Relaxed structures from a DFT study of these cases:
- a 2-atom Sb cluster on bare cubic TaN(100), distorted
- a single Sb adatom on bare cubic TaN(100), distorted
- a 3-atom Sb cluster on bare cubic TaN(100), distorted
- a 4-atom Sb cluster on bare cubic TaN(100), distorted
- a 5-atom Sb cluster on bare cubic TaN(100), distorted
- a 6-atom Sb cluster on bare cubic TaN(100), distorted

They can include metastable forms and reference structures, such as a clean host or a free molecule. Learned potentials proposed many of the starting structures, and made any amorphous part.

A slab (N48Sb5Ta48, net moment 0.5 μB), relaxed in RPBE with the first 32 atoms held:
101
Lattice="12.4087 0 0 0 12.4087 0 0 0 23.4" pbc="T T F"
N 0 0 2
N 3.102 0 2
N 6.204 0 2
N 9.307 0 2
Ta 1.551 1.551 2
Ta 4.653 1.551 2
Ta 7.755 1.551 2
Ta 10.858 1.551 2
N 0 3.102 2
N 3.102 3.102 2
N 6.204 3.102 2
N 9.307 3.102 2
Ta 1.551 4.653 2
Ta 4.653 4.653 2
Ta 7.755 4.653 2
Ta 10.858 4.653 2
N 0 6.204 2
N 3.102 6.204 2
N 6.204 6.204 2
N 9.307 6.204 2
Ta 1.551 7.755 2
Ta 4.653 7.755 2
Ta 7.755 7.755 2
Ta 10.858 7.755 2
N 0 9.306 2
N 3.102 9.306 2
N 6.204 9.306 2
N 9.307 9.306 2
Ta 1.551 10.858 2
Ta 4.653 10.858 2
Ta 7.755 10.858 2
Ta 10.858 10.858 2
N 10.872 1.376 4.109
N 7.749 1.722 4.097
N 1.557 4.473 4.135
N 7.773 4.537 4.145
N 4.631 4.811 4.12
Ta 3.015 0.002 4.242
Ta 6.379 0.023 4.235
N 4.691 1.416 4.155
N 1.522 1.701 4.165
Ta 6.08 3.148 4.169
Ta 9.44 3.102 4.212
Ta 12.232 3.114 4.157
N 10.83 4.805 4.194
Ta 0.116 6.172 4.195
Ta 6.346 6.189 4.166
Ta 9.169 6.211 4.167
N 4.639 7.583 4.161
N 10.884 7.599 4.173
N 1.521 7.898 4.163
N 7.71 7.914 4.178
Ta 3.195 9.312 4.238
Ta 6.042 9.316 4.21
Ta 12.263 9.319 4.203
N 1.542 10.695 4.183
N 7.742 10.709 4.166
N 4.689 11.036 4.177
N 10.822 11.015 4.193
Ta 0.131 12.378 4.184
Ta 9.183 0.041 4.334
Ta 3.228 3.103 4.323
Ta 2.981 6.177 4.323
Ta 9.385 9.3 4.288
Ta 1.653 1.461 6.318
Ta 4.538 1.498 6.319
N 0.057 3.112 6.307
N 6.202 3.131 6.335
Ta 1.575 4.714 6.293
N 6.271 6.221 6.348
Ta 1.646 7.789 6.306
Ta 4.556 7.855 6.306
Ta 7.841 7.864 6.311
Ta 10.772 7.862 6.317
Ta 7.835 10.836 6.331
Ta 10.763 10.795 6.34
Ta 1.655 10.873 6.333
Ta 4.554 10.857 6.336
Ta 7.774 1.602 6.378
Ta 10.801 1.666 6.403
N 9.186 3.267 6.402
N 9.244 6.19 6.393
N 0.004 12.391 6.442
Ta 4.622 4.589 6.484
N 12.379 6.207 6.459
N 0.004 9.32 6.541
N 6.192 12.376 6.492
N 6.173 9.324 6.568
N 9.344 0.007 6.673
N 3.046 3.091 6.677
N 3.139 6.225 6.706
Ta 10.803 4.591 6.777
N 3.081 9.312 6.921
N 3.114 12.389 6.947
N 9.294 9.338 6.958
Ta 7.687 4.699 7.104
Sb 11.597 2.872 9.001
Sb 7.247 2.238 9.197
Sb 5.65 4.619 9.209
Sb 9.461 5.543 9.21
Sb 9.417 3.174 10.866

A slab (N48Sb6Ta48), relaxed in PBEsol with the first 32 atoms held:
102
Lattice="12.4087 0 0 0 12.4087 0 0 0 23.4" pbc="T T F"
N 0 0 2
N 3.102 0 2
N 6.204 0 2
N 9.307 0 2
Ta 1.551 1.551 2
Ta 4.653 1.551 2
Ta 7.755 1.551 2
Ta 10.858 1.551 2
N 0 3.102 2
N 3.102 3.102 2
N 6.204 3.102 2
N 9.307 3.102 2
Ta 1.551 4.653 2
Ta 4.653 4.653 2
Ta 7.755 4.653 2
Ta 10.858 4.653 2
N 0 6.204 2
N 3.102 6.204 2
N 6.204 6.204 2
N 9.307 6.204 2
Ta 1.551 7.755 2
Ta 4.653 7.755 2
Ta 7.755 7.755 2
Ta 10.858 7.755 2
N 0 9.306 2
N 3.102 9.306 2
N 6.204 9.306 2
N 9.307 9.306 2
Ta 1.551 10.858 2
Ta 4.653 10.858 2
Ta 7.755 10.858 2
Ta 10.858 10.858 2
Ta 0.167 0.007 4.126
Ta 6.347 0.027 4.115
N 4.657 1.412 4.115
N 10.848 1.375 4.077
N 1.561 1.681 4.127
N 7.775 1.725 4.059
Ta 6.027 3.099 4.134
Ta 12.273 3.067 4.108
N 1.547 4.489 4.069
N 7.751 4.492 4.111
N 4.658 4.828 4.073
N 10.891 4.813 4.117
Ta 6.349 6.216 4.138
N 4.644 7.589 4.126
N 10.882 7.578 4.127
N 1.561 7.927 4.122
N 7.746 7.925 4.132
Ta 12.263 9.289 4.145
N 1.554 10.688 4.106
N 7.745 10.698 4.111
N 4.669 11.017 4.086
N 10.852 11.019 4.113
Ta 2.982 0.014 4.164
Ta 9.176 0.025 4.238
Ta 3.247 3.093 4.168
Ta 9.438 3.085 4.242
Ta 0.181 6.199 4.153
Ta 2.976 6.172 4.242
Ta 9.198 6.2 4.2
Ta 3.24 9.325 4.246
Ta 6.044 9.316 4.163
Ta 9.42 9.303 4.205
N 6.159 0.034 6.226
N 0.018 3.097 6.217
N 6.199 3.055 6.25
Ta 10.788 4.63 6.219
Ta 7.852 4.726 6.204
Ta 7.846 7.737 6.216
Ta 1.635 7.77 6.208
Ta 4.578 7.799 6.221
Ta 10.792 7.799 6.216
Ta 1.605 10.847 6.184
Ta 10.78 10.796 6.197
Ta 7.83 10.855 6.212
N 3.054 0.086 6.338
Ta 7.738 1.506 6.296
Ta 10.839 1.629 6.34
N 3.096 2.97 6.311
Ta 4.634 4.528 6.329
Ta 1.557 4.675 6.287
Ta 4.658 10.841 6.3
N 0.054 12.392 6.289
N 0.002 6.245 6.374
N 6.227 6.218 6.377
N 6.225 9.275 6.408
N 12.399 9.309 6.447
N 9.247 3.113 6.528
N 3.147 6.207 6.533
N 9.36 12.399 6.528
N 9.352 6.215 6.645
N 3.09 9.316 6.629
N 9.282 9.307 6.673
Ta 1.511 1.624 6.914
Ta 4.629 1.524 6.976
Sb 6.877 1.453 9.037
Sb 11.847 1.721 8.991
Sb 1.238 3.934 9.018
Sb 4.953 11.764 9.037
Sb 4.849 3.579 9.086
Sb 2.824 1.456 9.421

A slab (N48Sb6Ta48), relaxed in PBEsol with the first 32 atoms held:
102
Lattice="12.4087 0 0 0 12.4087 0 0 0 23.4" pbc="T T F"
N 0 0 2
N 3.102 0 2
N 6.204 0 2
N 9.307 0 2
Ta 1.551 1.551 2
Ta 4.653 1.551 2
Ta 7.755 1.551 2
Ta 10.858 1.551 2
N 0 3.102 2
N 3.102 3.102 2
N 6.204 3.102 2
N 9.307 3.102 2
Ta 1.551 4.653 2
Ta 4.653 4.653 2
Ta 7.755 4.653 2
Ta 10.858 4.653 2
N 0 6.204 2
N 3.102 6.204 2
N 6.204 6.204 2
N 9.307 6.204 2
Ta 1.551 7.755 2
Ta 4.653 7.755 2
Ta 7.755 7.755 2
Ta 10.858 7.755 2
N 0 9.306 2
N 3.102 9.306 2
N 6.204 9.306 2
N 9.307 9.306 2
Ta 1.551 10.858 2
Ta 4.653 10.858 2
Ta 7.755 10.858 2
Ta 10.858 10.858 2
Ta 0.18 0.019 4.144
Ta 2.932 0.002 4.142
N 4.655 1.39 4.068
N 10.846 1.387 4.078
N 1.563 1.699 4.137
N 7.769 1.725 4.116
Ta 3.227 3.094 4.133
Ta 12.274 3.081 4.144
N 1.529 4.513 4.06
N 7.745 4.485 4.112
N 4.644 4.83 4.105
N 10.874 4.834 4.093
N 4.622 7.585 4.12
N 10.815 7.587 4.089
N 1.587 7.93 4.087
N 7.78 7.933 4.116
Ta 12.246 9.277 4.141
N 1.538 10.686 4.055
N 7.755 10.696 4.117
N 4.67 11.026 4.103
N 10.872 11.023 4.074
Ta 6.341 0.025 4.2
Ta 6.051 3.096 4.199
Ta 9.465 3.107 4.195
Ta 0.153 6.248 4.193
Ta 2.927 6.202 4.204
Ta 6.331 6.215 4.171
Ta 9.16 6.216 4.181
Ta 3.233 9.313 4.188
Ta 6.077 9.302 4.178
Ta 9.48 9.319 4.194
Ta 9.193 12.405 4.217
Ta 7.753 1.515 6.21
Ta 7.723 4.636 6.196
Ta 10.789 4.629 6.184
Ta 4.715 4.666 6.201
Ta 7.703 7.727 6.206
Ta 4.701 7.774 6.201
N 0.062 9.397 6.25
Ta 4.745 10.787 6.198
Ta 7.729 10.866 6.205
N 0.018 0.064 6.276
N 3.137 0.059 6.29
Ta 4.623 1.637 6.324
Ta 10.908 1.595 6.326
N 0.052 3.071 6.273
N 3.058 3.089 6.258
Ta 1.562 4.637 6.275
Ta 10.937 7.749 6.348
Ta 1.453 7.763 6.34
Ta 10.814 10.775 6.331
Ta 1.583 11.021 6.317
N 12.379 6.105 6.388
N 3.114 9.299 6.423
N 9.261 9.257 6.44
N 6.197 0.003 6.517
N 6.243 3.103 6.522
N 9.261 3.098 6.497
N 3.127 6.235 6.455
N 9.291 6.204 6.471
N 9.294 12.403 6.487
N 6.205 6.19 6.59
N 6.233 9.298 6.594
Ta 1.565 1.558 6.953
Sb 12.297 7.792 8.877
Sb 11.973 1.602 9.1
Sb 3.618 1.768 9.053
Sb 1.561 3.747 9.057
Sb 11.329 10.469 9.113
Sb 1.559 11.808 9.112

A slab (N48Sb6Ta48), relaxed in PBEsol with the first 32 atoms held:
102
Lattice="12.4087 0 0 0 12.4087 0 0 0 23.4" pbc="T T F"
N 0 0 2
N 3.102 0 2
N 6.204 0 2
N 9.307 0 2
Ta 1.551 1.551 2
Ta 4.653 1.551 2
Ta 7.755 1.551 2
Ta 10.858 1.551 2
N 0 3.102 2
N 3.102 3.102 2
N 6.204 3.102 2
N 9.307 3.102 2
Ta 1.551 4.653 2
Ta 4.653 4.653 2
Ta 7.755 4.653 2
Ta 10.858 4.653 2
N 0 6.204 2
N 3.102 6.204 2
N 6.204 6.204 2
N 9.307 6.204 2
Ta 1.551 7.755 2
Ta 4.653 7.755 2
Ta 7.755 7.755 2
Ta 10.858 7.755 2
N 0 9.306 2
N 3.102 9.306 2
N 6.204 9.306 2
N 9.307 9.306 2
Ta 1.551 10.858 2
Ta 4.653 10.858 2
Ta 7.755 10.858 2
Ta 10.858 10.858 2
Ta 0.115 0.011 4.147
Ta 9.168 0.026 4.142
N 4.649 1.369 4.117
N 10.851 1.41 4.127
N 1.559 1.71 4.067
N 7.733 1.723 4.061
Ta 9.468 3.095 4.148
Ta 12.225 3.094 4.111
N 1.552 4.475 4.095
N 7.733 4.476 4.088
N 4.648 4.824 4.121
N 10.836 4.811 4.135
Ta 9.129 6.19 4.105
N 4.633 7.589 4.122
N 10.844 7.578 4.109
N 1.54 7.914 4.121
N 7.775 7.929 4.114
N 1.528 10.682 4.103
N 7.78 10.692 4.105
N 4.657 11.029 4.123
N 10.852 11.019 4.062
Ta 6.362 0.004 4.204
Ta 3.24 3.087 4.178
Ta 6.079 3.099 4.243
Ta 0.1 6.171 4.234
Ta 2.953 6.202 4.159
Ta 6.346 6.202 4.194
Ta 3.232 9.309 4.15
Ta 6.093 9.306 4.197
Ta 9.475 9.316 4.183
Ta 12.258 9.314 4.229
Ta 2.943 12.4 4.174
Ta 4.688 1.596 6.204
Ta 4.668 4.614 6.205
Ta 1.554 4.744 6.197
N 9.305 6.293 6.219
Ta 1.502 7.746 6.205
Ta 4.696 7.821 6.215
Ta 7.662 7.781 6.209
Ta 10.922 7.819 6.217
Ta 1.556 10.838 6.198
Ta 4.699 10.832 6.208
Ta 7.663 10.808 6.205
N 9.359 0.017 6.277
N 12.345 0.046 6.26
Ta 1.537 1.466 6.293
Ta 7.803 1.521 6.277
N 0.005 3.042 6.261
N 9.357 3.029 6.307
Ta 7.683 4.707 6.287
Ta 10.894 10.877 6.303
Ta 10.829 4.576 6.448
N 9.29 9.296 6.43
N 3.15 12.387 6.438
N 3.095 3.112 6.453
N 6.218 3.103 6.545
N 3.105 6.232 6.461
N 6.138 6.216 6.513
N 12.384 6.22 6.525
N 3.106 9.304 6.497
N 6.177 12.407 6.513
N 0.046 9.311 6.564
N 6.192 9.314 6.69
Ta 10.902 1.553 6.98
Sb 9.028 5.421 8.735
Sb 8.716 1.14 9.016
Sb 0.739 1.218 9.056
Sb 11.658 3.655 9.07
Sb 10.933 11.745 9.084
Sb 9.363 3.326 10.684

A slab (N48Sb6Ta48, net moment 0.7 μB), relaxed in r2SCAN+rVV10 with the first 32 atoms held:
102
Lattice="12.4087 0 0 0 12.4087 0 0 0 23.4" pbc="T T F"
N 0 0 2
N 3.102 0 2
N 6.204 0 2
N 9.307 0 2
Ta 1.551 1.551 2
Ta 4.653 1.551 2
Ta 7.755 1.551 2
Ta 10.858 1.551 2
N 0 3.102 2
N 3.102 3.102 2
N 6.204 3.102 2
N 9.307 3.102 2
Ta 1.551 4.653 2
Ta 4.653 4.653 2
Ta 7.755 4.653 2
Ta 10.858 4.653 2
N 0 6.204 2
N 3.102 6.204 2
N 6.204 6.204 2
N 9.307 6.204 2
Ta 1.551 7.755 2
Ta 4.653 7.755 2
Ta 7.755 7.755 2
Ta 10.858 7.755 2
N 0 9.306 2
N 3.102 9.306 2
N 6.204 9.306 2
N 9.307 9.306 2
Ta 1.551 10.858 2
Ta 4.653 10.858 2
Ta 7.755 10.858 2
Ta 10.858 10.858 2
Ta 0.19 0.004 4.143
Ta 6.362 0.021 4.116
N 4.654 1.404 4.095
N 10.843 1.371 4.072
N 1.567 1.686 4.105
N 7.766 1.732 4.055
Ta 12.262 3.063 4.1
N 1.545 4.484 4.069
N 10.905 4.819 4.129
N 4.671 4.856 4.065
Ta 0.205 6.208 4.141
Ta 6.375 6.238 4.13
N 1.564 7.944 4.131
N 7.75 7.952 4.132
Ta 12.242 9.288 4.131
N 1.531 10.672 4.143
N 7.742 10.689 4.138
N 4.663 11.034 4.093
N 10.862 11.039 4.126
Ta 2.962 0 4.171
Ta 3.262 3.107 4.181
Ta 5.999 3.107 4.151
N 7.729 4.485 4.15
Ta 9.195 6.196 4.231
N 4.646 7.589 4.181
N 10.879 7.563 4.159
Ta 6.019 9.326 4.16
Ta 9.429 9.308 4.234
Ta 9.164 0.026 4.273
Ta 9.435 3.086 4.279
Ta 2.978 6.177 4.293
Ta 3.238 9.329 4.299
N 6.146 0.023 6.226
N 0.036 3.085 6.204
Ta 10.765 4.587 6.241
Ta 7.867 4.732 6.231
Ta 1.667 7.745 6.232
Ta 7.865 7.725 6.223
Ta 10.777 7.807 6.242
Ta 1.63 10.844 6.212
Ta 7.857 10.849 6.236
Ta 10.758 10.779 6.216
N 0.067 -0.001 6.283
Ta 7.738 1.481 6.321
N 3.087 2.95 6.329
N 6.191 3.026 6.252
Ta 1.555 4.696 6.301
Ta 4.56 7.787 6.267
Ta 4.653 10.816 6.324
N 3.047 0.088 6.361
Ta 10.817 1.653 6.369
Ta 4.628 4.478 6.356
N 0.006 6.235 6.357
N 6.234 6.204 6.37
N 6.226 9.27 6.399
N 12.404 9.311 6.431
N 9.196 3.103 6.585
N 3.173 6.181 6.604
N 9.388 12.4 6.574
N 9.374 6.209 6.692
N 3.08 9.311 6.713
N 9.271 9.299 6.752
Ta 4.619 1.498 7.033
Ta 1.492 1.626 6.981
Sb 11.783 1.777 9.03
Sb 6.902 1.399 9.081
Sb 4.899 3.56 9.128
Sb 1.201 3.969 9.053
Sb 4.941 11.741 9.085
Sb 2.82 1.494 9.485

A slab (N48Sb6Ta48, net moment 0.3 μB), relaxed in RPBE with the first 32 atoms held:
102
Lattice="12.4087 0 0 0 12.4087 0 0 0 23.4" pbc="T T F"
N 0 0 2
N 3.102 0 2
N 6.204 0 2
N 9.307 0 2
Ta 1.551 1.551 2
Ta 4.653 1.551 2
Ta 7.755 1.551 2
Ta 10.858 1.551 2
N 0 3.102 2
N 3.102 3.102 2
N 6.204 3.102 2
N 9.307 3.102 2
Ta 1.551 4.653 2
Ta 4.653 4.653 2
Ta 7.755 4.653 2
Ta 10.858 4.653 2
N 0 6.204 2
N 3.102 6.204 2
N 6.204 6.204 2
N 9.307 6.204 2
Ta 1.551 7.755 2
Ta 4.653 7.755 2
Ta 7.755 7.755 2
Ta 10.858 7.755 2
N 0 9.306 2
N 3.102 9.306 2
N 6.204 9.306 2
N 9.307 9.306 2
Ta 1.551 10.858 2
Ta 4.653 10.858 2
Ta 7.755 10.858 2
Ta 10.858 10.858 2
N 4.652 1.418 4.135
N 10.844 1.388 4.098
N 1.567 1.672 4.146
N 7.77 1.717 4.086
N 1.555 4.494 4.111
N 4.666 4.829 4.108
N 4.659 11.009 4.134
Ta 0.148 0.008 4.17
Ta 2.989 0.008 4.212
Ta 6.336 0.026 4.162
Ta 3.241 3.105 4.233
Ta 6.033 3.098 4.183
Ta 12.291 3.061 4.156
N 7.745 4.502 4.168
N 10.886 4.789 4.17
Ta 0.17 6.193 4.202
Ta 6.341 6.232 4.177
N 4.625 7.604 4.189
N 10.889 7.583 4.191
N 1.586 7.904 4.188
N 7.744 7.923 4.195
Ta 6.057 9.321 4.218
Ta 12.283 9.282 4.196
N 1.551 10.693 4.167
N 7.753 10.716 4.161
N 10.851 11.009 4.17
Ta 9.184 0.034 4.336
Ta 9.423 3.075 4.34
Ta 9.219 6.207 4.254
Ta 9.403 9.297 4.267
Ta 2.992 6.152 4.37
Ta 3.23 9.332 4.362
N 6.145 0.043 6.311
N 6.184 3.044 6.331
N 0.033 3.083 6.299
Ta 10.765 4.66 6.33
Ta 7.864 4.751 6.31
Ta 1.637 7.774 6.335
Ta 4.579 7.794 6.342
Ta 7.867 7.752 6.34
Ta 10.778 7.789 6.338
Ta 1.61 10.84 6.292
Ta 7.856 10.821 6.326
Ta 10.77 10.762 6.311
N 0.062 0.004 6.363
Ta 7.734 1.506 6.414
N 3.089 2.953 6.424
Ta 1.542 4.671 6.418
Ta 4.669 10.842 6.428
N 3.049 0.094 6.453
Ta 10.852 1.623 6.47
Ta 4.628 4.527 6.455
N 6.226 6.216 6.46
N 12.401 6.24 6.478
N 6.231 9.274 6.524
N 12.402 9.307 6.573
N 9.24 3.119 6.671
N 3.148 6.21 6.71
N 9.371 12.389 6.666
N 3.091 9.316 6.817
N 9.341 6.219 6.902
N 9.296 9.301 6.948
Ta 1.506 1.613 7.114
Ta 4.622 1.514 7.17
Sb 6.953 1.432 9.224
Sb 11.782 1.733 9.189
Sb 1.182 4 9.217
Sb 4.992 11.715 9.242
Sb 4.91 3.626 9.278
Sb 2.832 1.496 9.657

A slab (N48Sb6Ta48, net moment 0.5 μB), relaxed in r2SCAN+rVV10 with the first 32 atoms held:
102
Lattice="12.4087 0 0 0 12.4087 0 0 0 23.4" pbc="T T F"
N 0 0 2
N 3.102 0 2
N 6.204 0 2
N 9.307 0 2
Ta 1.551 1.551 2
Ta 4.653 1.551 2
Ta 7.755 1.551 2
Ta 10.858 1.551 2
N 0 3.102 2
N 3.102 3.102 2
N 6.204 3.102 2
N 9.307 3.102 2
Ta 1.551 4.653 2
Ta 4.653 4.653 2
Ta 7.755 4.653 2
Ta 10.858 4.653 2
N 0 6.204 2
N 3.102 6.204 2
N 6.204 6.204 2
N 9.307 6.204 2
Ta 1.551 7.755 2
Ta 4.653 7.755 2
Ta 7.755 7.755 2
Ta 10.858 7.755 2
N 0 9.306 2
N 3.102 9.306 2
N 6.204 9.306 2
N 9.307 9.306 2
Ta 1.551 10.858 2
Ta 4.653 10.858 2
Ta 7.755 10.858 2
Ta 10.858 10.858 2
Ta 9.153 0.049 4.147
N 10.873 1.409 4.103
N 1.57 1.714 4.061
N 7.731 1.751 4.063
Ta 3.279 3.091 4.125
Ta 9.49 3.088 4.14
Ta 12.229 3.112 4.107
N 1.591 4.47 4.127
N 7.745 4.476 4.093
N 4.628 4.849 4.132
Ta 2.922 6.222 4.132
Ta 9.115 6.191 4.109
N 10.849 7.564 4.136
N 1.53 7.93 4.134
N 7.807 7.935 4.116
Ta 3.242 9.341 4.125
N 1.522 10.667 4.139
N 7.803 10.711 4.104
N 4.676 11.046 4.129
N 10.86 11.046 4.059
Ta 0.136 0.006 4.19
Ta 6.377 0.02 4.246
N 4.647 1.371 4.187
N 10.816 4.808 4.199
Ta 6.351 6.22 4.213
N 4.613 7.602 4.154
Ta 6.127 9.31 4.222
Ta 9.5 9.321 4.174
Ta 2.934 12.389 4.172
Ta 6.088 3.114 4.305
Ta 0.089 6.151 4.298
Ta 12.242 9.315 4.273
Ta 4.726 4.546 6.221
Ta 1.449 4.768 6.22
N 9.29 6.283 6.212
Ta 1.438 7.714 6.223
Ta 7.609 7.83 6.238
Ta 10.892 7.846 6.241
Ta 4.745 7.861 6.249
Ta 1.5 10.841 6.222
Ta 4.746 10.773 6.234
Ta 7.613 10.753 6.245
N 9.364 0.034 6.271
N 12.3 0.068 6.295
Ta 1.501 1.433 6.316
Ta 7.797 1.528 6.291
Ta 4.759 1.607 6.252
N 9.392 3.049 6.289
N 12.387 3.046 6.276
Ta 7.667 4.71 6.308
Ta 10.908 10.907 6.336
N 3.109 3.093 6.377
N 3.069 6.212 6.386
N 3.091 9.293 6.435
N 9.276 9.307 6.434
N 3.15 12.392 6.393
N 6.109 6.219 6.543
Ta 10.853 4.624 6.601
N 12.319 6.254 6.635
N 0.04 9.308 6.645
N 6.167 12.391 6.565
N 6.274 3.091 6.652
N 6.186 9.311 6.941
Ta 10.899 1.577 7.047
Sb 8.996 5.423 8.789
Sb 8.694 1.135 9.058
Sb 0.766 1.222 9.103
Sb 10.911 11.744 9.146
Sb 11.702 3.664 9.177
Sb 9.359 3.317 10.73

A slab (N48Sb6Ta48, net moment 0.6 μB), relaxed in RPBE with the first 32 atoms held:
102
Lattice="12.4087 0 0 0 12.4087 0 0 0 23.4" pbc="T T F"
N 0 0 2
N 3.102 0 2
N 6.204 0 2
N 9.307 0 2
Ta 1.551 1.551 2
Ta 4.653 1.551 2
Ta 7.755 1.551 2
Ta 10.858 1.551 2
N 0 3.102 2
N 3.102 3.102 2
N 6.204 3.102 2
N 9.307 3.102 2
Ta 1.551 4.653 2
Ta 4.653 4.653 2
Ta 7.755 4.653 2
Ta 10.858 4.653 2
N 0 6.204 2
N 3.102 6.204 2
N 6.204 6.204 2
N 9.307 6.204 2
Ta 1.551 7.755 2
Ta 4.653 7.755 2
Ta 7.755 7.755 2
Ta 10.858 7.755 2
N 0 9.306 2
N 3.102 9.306 2
N 6.204 9.306 2
N 9.307 9.306 2
Ta 1.551 10.858 2
Ta 4.653 10.858 2
Ta 7.755 10.858 2
Ta 10.858 10.858 2
N 10.853 1.418 4.131
N 1.552 1.715 4.106
N 7.726 1.719 4.101
Ta 12.232 3.1 4.148
N 1.547 4.482 4.136
N 7.732 4.486 4.134
Ta 9.148 6.184 4.149
N 1.534 10.687 4.14
N 7.788 10.713 4.145
N 10.859 11.016 4.098
Ta 0.11 0.008 4.212
Ta 2.94 0.002 4.238
Ta 9.172 0.031 4.192
N 4.649 1.389 4.181
Ta 3.23 3.096 4.23
Ta 9.449 3.097 4.188
N 4.658 4.819 4.188
N 10.834 4.792 4.231
Ta 2.956 6.201 4.208
N 4.628 7.595 4.18
N 10.85 7.588 4.156
N 1.538 7.905 4.179
N 7.797 7.918 4.157
Ta 3.227 9.317 4.192
Ta 6.12 9.31 4.231
N 4.649 11.033 4.173
Ta 6.349 0.009 4.279
Ta 0.087 6.168 4.323
Ta 6.343 6.211 4.263
Ta 9.467 9.324 4.255
Ta 12.266 9.313 4.318
Ta 6.095 3.105 4.359
Ta 4.7 1.596 6.317
Ta 4.664 4.596 6.321
Ta 1.531 4.741 6.288
N 9.311 6.266 6.297
Ta 1.481 7.752 6.312
Ta 4.724 7.849 6.325
Ta 7.629 7.833 6.317
Ta 10.896 7.834 6.321
Ta 1.532 10.838 6.288
Ta 4.727 10.787 6.316
Ta 7.63 10.769 6.316
N 9.36 0.043 6.36
N 12.309 0.084 6.356
Ta 1.522 1.485 6.413
Ta 7.795 1.538 6.389
N 9.392 3.055 6.399
N 12.355 3.063 6.358
Ta 7.692 4.71 6.403
Ta 10.887 10.9 6.433
N 3.145 12.382 6.516
N 3.08 3.108 6.574
N 3.097 6.237 6.555
N 6.133 6.214 6.628
N 3.097 9.302 6.594
N 9.28 9.305 6.56
N 6.174 12.404 6.646
N 6.217 3.111 6.727
N 12.369 6.227 6.688
N 0.032 9.314 6.742
Ta 10.832 4.63 6.757
N 6.183 9.312 7.025
Ta 10.887 1.577 7.187
Sb 8.957 5.463 8.957
Sb 8.623 1.091 9.224
Sb 0.794 1.208 9.243
Sb 10.916 11.709 9.282
Sb 11.698 3.691 9.366
Sb 9.297 3.323 10.905
